Relaxed surfaces of Cu2S4N (P2/m)

Miller indices refer to the conventional cell with roughly a = 7.4 Å, b = 3.5 Å, c = 37.0 Å, beta = 92.2°. A slab's termination, or an adsorbate's site, needn't be the most stable one. Unless it was free, the lattice is the bulk crystal's, which may come from another functional.

A (001) slab (16 Cu, 8 N and 32 S atoms), relaxed in r2SCAN+rVV10:
56
Lattice="3.5585 0 0 0 7.5074 0 0 0 48.5237" pbc="T T F"
N 1.779 7.031 7.06
N 0 2.307 7.239
N 1.779 7.052 8.167
N 0 2.578 8.312
Cu 1.779 6.784 10.009
Cu 0 3.201 10.061
S 1.779 4.556 10.487
S 0 7.368 11.255
S 0 1.846 11.858
S 1.779 4.632 12.572
Cu 0 6.058 13.31
Cu 1.779 2.318 13.411
S 1.779 7.449 14.197
S 0 2.817 14.963
S 0 4.772 15.38
S 1.779 7.492 16.177
Cu 1.779 5.323 17.001
S 1.779 3.151 17.8
S 0 5.875 18.628
S 0 0.324 19.052
S 1.779 3.19 19.784
Cu 1.779 0.829 20.583
Cu 0 4.572 20.651
S 1.779 6.013 21.464
S 0 1.316 22.143
S 0 3.278 22.672
S 1.779 6.073 23.487
Cu 0 0 24.262
Cu 1.779 3.754 24.262
S 1.779 1.435 25.036
S 0 4.23 25.851
S 0 6.191 26.381
S 1.779 1.494 27.06
Cu 0 2.935 27.872
Cu 1.779 6.678 27.941
S 1.779 4.317 28.739
S 0 7.183 29.471
S 0 1.632 29.895
S 1.779 4.356 30.724
Cu 1.779 2.185 31.523
S 1.779 0.015 32.347
S 0 2.735 33.143
S 0 4.691 33.561
S 1.779 0.058 34.326
Cu 1.779 5.19 35.113
Cu 0 1.449 35.214
S 1.779 2.875 35.952
S 0 5.661 36.666
S 0 0.139 37.269
S 1.779 2.951 38.037
Cu 1.779 0.723 38.515
Cu 0 4.307 38.463
N 0 4.93 40.212
N 1.779 0.456 40.357
N 0 5.201 41.285
N 1.779 0.477 41.463
